Relaxed structures from a DFT study of B in place of Al paired with O in place of N at the 180° domain wall on (10-10) in wurtzite AlN

They can include metastable forms and reference structures, such as a clean host or a free molecule. Learned potentials proposed many of the starting structures, and made any amorphous part.

The defect with the wall at one place (Al107BN107O, charge +1), relaxed in r2SCAN+rVV10:
216
Lattice="9.9454 0 0 0 9.3111 0 -0.0006 1.5534 24.2525" pbc="T T T"
N 2.722 2.243 0.944
Al 4.644 2.243 0.947
N 7.697 2.243 0.947
N 2.722 5.345 0.944
Al 4.644 5.346 0.947
N 7.697 5.345 0.946
N 2.723 8.45 0.943
Al 4.644 8.45 0.946
N 7.697 8.45 0.945
Al 9.617 8.45 0.949
Al 9.617 2.243 0.952
Al 9.617 5.345 0.951
N 0.254 0.69 1.827
Al 2.143 0.69 1.807
N 5.227 0.69 1.82
Al 7.116 0.69 1.809
N 0.253 3.794 1.832
Al 2.142 3.794 1.809
N 5.227 3.794 1.822
Al 7.117 3.794 1.812
N 0.254 6.898 1.826
Al 2.143 6.898 1.807
N 5.227 6.898 1.82
Al 7.116 6.898 1.808
N 2.735 0.69 3.612
Al 4.631 0.691 3.611
N 7.708 0.69 3.615
Al 9.603 0.689 3.619
N 2.733 3.794 3.616
Al 4.631 3.794 3.613
N 7.709 3.794 3.62
Al 9.605 3.794 3.627
N 2.734 6.898 3.612
Al 4.631 6.898 3.611
N 7.708 6.899 3.615
Al 9.603 6.899 3.619
N 0.248 2.236 4.528
Al 2.148 2.24 4.503
N 5.223 2.242 4.51
Al 7.123 2.241 4.507
Al 2.148 5.348 4.503
N 5.223 5.347 4.51
Al 7.123 5.348 4.507
N 0.248 5.352 4.528
N 0.248 8.45 4.526
Al 2.149 8.45 4.502
N 5.222 8.45 4.51
Al 7.121 8.45 4.504
N 2.733 2.238 6.307
Al 4.634 2.241 6.294
N 7.712 2.238 6.315
Al 9.609 2.233 6.319
Al 4.634 5.348 6.294
N 2.733 5.351 6.307
N 7.712 5.351 6.315
Al 9.609 5.356 6.319
N 2.736 8.45 6.305
Al 4.636 8.45 6.295
N 7.708 8.45 6.311
Al 9.603 8.45 6.314
Al 2.144 0.686 7.193
N 5.226 0.691 7.201
Al 7.124 0.688 7.199
N 0.251 3.795 7.207
Al 2.148 3.795 7.188
N 5.223 3.795 7.194
Al 7.12 3.795 7.192
Al 2.144 6.903 7.193
N 5.226 6.898 7.201
Al 7.124 6.901 7.199
N 0.245 0.671 7.253
N 0.245 6.918 7.253
N 2.727 0.685 8.994
Al 4.63 0.693 8.978
N 7.718 0.677 9.019
N 2.74 3.795 8.987
Al 4.638 3.795 8.978
N 7.708 3.795 8.998
Al 9.607 3.795 8.988
N 2.727 6.904 8.994
Al 4.63 6.896 8.978
N 7.718 6.912 9.019
Al 9.612 0.682 9.053
Al 9.612 6.908 9.053
N 0.258 2.246 9.884
Al 2.148 2.247 9.866
N 5.221 2.24 9.88
Al 7.114 2.243 9.875
N 0.258 5.344 9.884
Al 2.148 5.342 9.866
N 5.221 5.349 9.88
Al 7.114 5.346 9.875
Al 2.183 8.45 9.892
N 5.217 8.45 9.869
Al 7.091 8.45 9.858
N 0.238 8.45 10.123
N 2.731 2.24 11.667
Al 4.627 2.248 11.672
N 7.733 2.218 11.671
Al 9.616 2.193 11.655
N 2.731 5.35 11.667
Al 4.627 5.341 11.672
N 7.733 5.372 11.671
Al 9.616 5.396 11.655
B 0.119 8.45 11.658
N 2.797 8.45 11.661
Al 4.664 8.45 11.67
O 7.494 8.45 11.66
N 0.227 7.12 12.411
N 0.227 9.78 12.411
N 0.229 3.795 12.518
Al 2.153 3.795 12.53
N 5.224 3.795 12.525
Al 7.149 3.795 12.532
Al 2.207 6.919 12.519
N 5.208 6.891 12.535
Al 7.113 6.892 12.536
Al 2.207 9.982 12.519
N 5.208 10.009 12.535
Al 7.113 10.008 12.536
Al 0.33 3.795 14.402
N 2.249 3.795 14.398
Al 5.307 3.795 14.41
N 7.229 3.795 14.401
Al 0.318 6.947 14.37
N 2.229 6.899 14.377
Al 5.303 6.9 14.417
N 7.232 6.913 14.39
Al 0.318 9.954 14.371
N 2.229 10.002 14.377
Al 5.303 10.001 14.417
N 7.232 9.988 14.39
N 9.696 2.218 15.224
N 9.696 5.372 15.224
Al 2.827 2.242 15.263
N 4.718 2.24 15.269
Al 7.807 2.239 15.263
Al 2.827 5.348 15.263
N 4.718 5.349 15.269
Al 7.807 5.351 15.263
Al 2.822 8.45 15.265
N 4.71 8.45 15.272
Al 7.804 8.45 15.284
N 9.686 8.45 15.281
Al 0.344 2.234 17.053
N 2.237 2.24 17.052
Al 5.316 2.243 17.074
N 7.215 2.24 17.052
Al 5.316 5.347 17.074
Al 0.343 5.357 17.053
N 2.237 5.35 17.052
N 7.215 5.35 17.052
Al 0.345 8.451 17.079
N 2.239 8.451 17.055
Al 5.311 8.451 17.08
N 7.207 8.451 17.064
N 9.7 3.795 17.93
Al 2.824 3.795 17.956
N 4.725 3.795 17.955
Al 7.8 3.795 17.954
Al 2.826 6.898 17.962
N 4.725 6.897 17.96
Al 7.798 6.898 17.965
N 9.697 6.897 17.954
Al 2.826 10.003 17.962
N 4.725 10.004 17.96
Al 7.798 10.003 17.965
N 9.697 10.004 17.954
Al 0.339 3.795 19.747
N 2.239 3.795 19.745
N 7.214 3.795 19.745
Al 5.313 3.795 19.759
Al 0.34 6.898 19.759
N 2.239 6.899 19.75
Al 5.313 6.898 19.763
N 7.212 6.899 19.753
Al 0.34 10.004 19.759
N 2.239 10.003 19.75
Al 5.313 10.003 19.763
N 7.212 10.003 19.753
Al 2.83 2.245 20.647
Al 7.804 2.245 20.649
N 9.7 2.247 20.646
Al 2.83 5.346 20.647
Al 7.804 5.346 20.649
N 9.7 5.344 20.646
Al 2.83 8.451 20.649
N 9.7 8.451 20.65
N 4.727 2.245 20.651
N 4.727 5.346 20.651
N 4.727 8.451 20.652
Al 7.803 8.451 20.651
N 2.235 2.244 22.441
N 7.208 2.245 22.443
N 2.235 5.347 22.441
N 7.208 5.347 22.443
N 2.235 8.451 22.442
N 7.208 8.451 22.444
Al 0.346 2.245 22.453
Al 5.319 2.244 22.455
Al 0.346 5.346 22.453
Al 5.319 5.347 22.456
Al 0.346 8.451 22.456
Al 5.319 8.451 22.456
Al 2.818 3.796 23.315
N 4.738 3.796 23.321
Al 7.792 3.796 23.317
N 9.712 3.796 23.323
Al 2.818 6.899 23.315
N 4.739 6.899 23.32
Al 7.792 6.898 23.317
N 9.712 6.898 23.322
Al 2.818 10.003 23.314
N 4.739 10.003 23.319
Al 7.791 10.004 23.316
N 9.712 10.004 23.32

The defect with the wall at one place (Al107BN107O, charge +1), relaxed in r2SCAN+rVV10:
216
Lattice="9.9454 0 0 0 9.3111 0 -0.0006 1.5534 24.2525" pbc="T T T"
N 2.723 2.243 0.944
Al 4.644 2.243 0.948
N 7.697 2.243 0.946
N 2.722 5.345 0.943
Al 4.644 5.345 0.947
N 7.697 5.345 0.946
N 2.723 8.45 0.942
Al 4.644 8.45 0.946
N 7.697 8.45 0.944
Al 9.617 8.45 0.949
Al 9.617 2.243 0.952
Al 9.617 5.345 0.952
N 0.253 0.69 1.827
Al 2.142 0.69 1.807
N 5.227 0.69 1.821
Al 7.116 0.69 1.808
N 0.253 3.794 1.832
Al 2.142 3.794 1.809
N 5.227 3.794 1.823
Al 7.117 3.794 1.812
N 0.253 6.898 1.826
Al 2.142 6.898 1.806
N 5.227 6.898 1.82
Al 7.116 6.898 1.808
N 2.732 0.69 3.612
Al 4.629 0.69 3.611
N 7.706 0.69 3.615
Al 9.601 0.689 3.619
N 2.731 3.794 3.616
Al 4.629 3.794 3.613
N 7.707 3.794 3.62
Al 9.602 3.794 3.627
N 2.732 6.898 3.612
Al 4.629 6.898 3.611
N 7.706 6.899 3.615
Al 9.601 6.899 3.619
N 0.245 2.236 4.528
Al 2.145 2.24 4.504
N 5.22 2.241 4.511
Al 7.12 2.24 4.507
Al 2.145 5.348 4.504
N 5.22 5.347 4.511
Al 7.12 5.348 4.507
N 0.245 5.352 4.528
N 0.245 8.45 4.527
Al 2.146 8.45 4.502
N 5.219 8.45 4.51
Al 7.118 8.45 4.504
N 2.728 2.237 6.308
Al 4.629 2.241 6.295
N 7.708 2.237 6.315
Al 9.605 2.233 6.319
Al 4.629 5.348 6.295
N 2.728 5.351 6.308
N 7.708 5.351 6.315
Al 9.605 5.356 6.319
N 2.732 8.45 6.305
Al 4.631 8.45 6.295
N 7.703 8.45 6.311
Al 9.598 8.45 6.314
Al 2.139 0.686 7.195
N 5.221 0.691 7.202
Al 7.119 0.688 7.201
N 0.246 3.795 7.205
Al 2.143 3.794 7.189
N 5.218 3.794 7.195
Al 7.115 3.794 7.191
Al 2.139 6.903 7.195
N 5.221 6.898 7.202
Al 7.119 6.901 7.201
N 0.239 0.67 7.255
N 0.239 6.919 7.255
N 2.72 0.685 8.995
Al 4.622 0.693 8.978
N 7.712 0.675 9.02
N 2.734 3.795 8.988
Al 4.63 3.795 8.977
N 7.701 3.795 8.995
Al 9.599 3.795 8.983
N 2.72 6.904 8.995
Al 4.622 6.896 8.978
N 7.712 6.914 9.02
Al 9.605 0.681 9.054
Al 9.605 6.908 9.054
N 0.251 2.247 9.881
Al 2.143 2.247 9.872
N 5.213 2.24 9.881
Al 7.108 2.243 9.877
N 0.251 5.342 9.881
Al 2.143 5.342 9.872
N 5.213 5.349 9.881
Al 7.108 5.346 9.877
Al 2.181 8.45 9.899
N 5.208 8.45 9.871
Al 7.085 8.45 9.867
N 0.232 8.45 10.135
Al 9.61 2.198 11.645
Al 9.61 5.391 11.645
N 2.715 2.238 11.672
Al 4.622 2.247 11.669
N 7.716 2.219 11.67
Al 4.622 5.342 11.668
N 2.715 5.351 11.672
N 7.716 5.37 11.67
B 0.126 8.45 11.665
N 2.784 8.45 11.667
Al 4.66 8.45 11.669
O 7.466 8.45 11.668
N 0.232 7.115 12.431
N 0.232 9.785 12.431
N 0.234 3.795 12.538
Al 2.179 6.919 12.546
Al 2.179 9.981 12.546
Al 2.133 3.795 12.558
N 5.225 3.795 12.552
Al 7.123 3.795 12.553
N 5.21 6.89 12.562
Al 7.087 6.887 12.561
N 5.211 10.01 12.563
Al 7.087 10.013 12.561
N 2.744 3.795 14.338
N 7.713 3.795 14.34
Al 9.596 3.795 14.341
N 2.732 6.903 14.335
N 7.721 6.916 14.316
Al 9.605 6.951 14.315
Al 9.605 9.95 14.315
N 2.732 9.998 14.335
N 7.721 9.985 14.316
Al 4.635 3.795 14.359
Al 4.624 6.898 14.365
Al 4.624 10.003 14.365
N 0.238 2.216 15.156
Al 2.159 2.242 15.205
N 5.216 2.24 15.213
Al 7.137 2.237 15.21
Al 2.159 5.348 15.205
N 0.238 5.374 15.156
N 5.216 5.35 15.212
Al 7.137 5.353 15.21
N 0.246 8.45 15.219
Al 2.162 8.45 15.225
N 5.206 8.45 15.217
Al 7.124 8.45 15.22
Al 0.327 2.233 17.073
N 2.246 2.241 17.072
Al 5.313 2.243 17.1
N 7.235 2.239 17.079
N 2.246 5.349 17.072
Al 5.313 5.347 17.099
Al 0.327 5.357 17.073
N 7.235 5.351 17.079
Al 0.338 8.451 17.105
N 2.258 8.451 17.09
Al 5.305 8.451 17.107
N 7.228 8.451 17.085
Al 2.831 3.795 17.947
N 9.7 3.795 17.932
N 4.723 3.795 17.957
Al 7.812 3.795 17.95
Al 2.835 6.895 17.957
N 4.724 6.896 17.963
Al 7.81 6.9 17.96
N 9.697 6.898 17.957
Al 2.835 10.006 17.957
N 4.724 10.005 17.963
Al 7.81 10.001 17.96
N 9.697 10.003 17.957
N 2.244 3.795 19.743
N 7.219 3.795 19.745
Al 0.347 3.795 19.75
Al 5.32 3.795 19.763
Al 0.348 6.897 19.764
N 2.245 6.898 19.75
Al 5.32 6.898 19.768
N 7.217 6.899 19.752
Al 0.348 10.005 19.764
N 2.244 10.004 19.751
Al 5.32 10.003 19.768
N 7.217 10.002 19.752
Al 2.833 2.245 20.646
Al 7.807 2.245 20.647
N 9.704 2.247 20.646
Al 2.833 5.345 20.646
Al 7.807 5.346 20.647
N 9.704 5.344 20.646
Al 2.833 8.451 20.647
Al 7.807 8.451 20.649
N 9.704 8.451 20.649
N 4.731 2.245 20.651
N 4.731 5.346 20.651
N 4.731 8.451 20.652
N 2.237 2.245 22.44
N 7.211 2.245 22.442
N 2.237 5.346 22.44
N 7.211 5.347 22.442
N 2.237 8.451 22.442
N 7.211 8.451 22.444
Al 0.349 2.245 22.454
Al 5.322 2.244 22.456
Al 0.349 5.346 22.454
Al 5.322 5.347 22.457
Al 0.349 8.451 22.456
Al 5.322 8.451 22.457
Al 2.82 3.796 23.315
N 4.741 3.796 23.321
Al 7.794 3.796 23.317
N 9.714 3.796 23.323
Al 2.819 6.898 23.314
N 4.74 6.899 23.32
Al 7.793 6.898 23.316
N 9.714 6.898 23.322
Al 2.82 10.003 23.313
N 4.741 10.003 23.32
Al 7.793 10.003 23.315
N 9.714 10.004 23.32
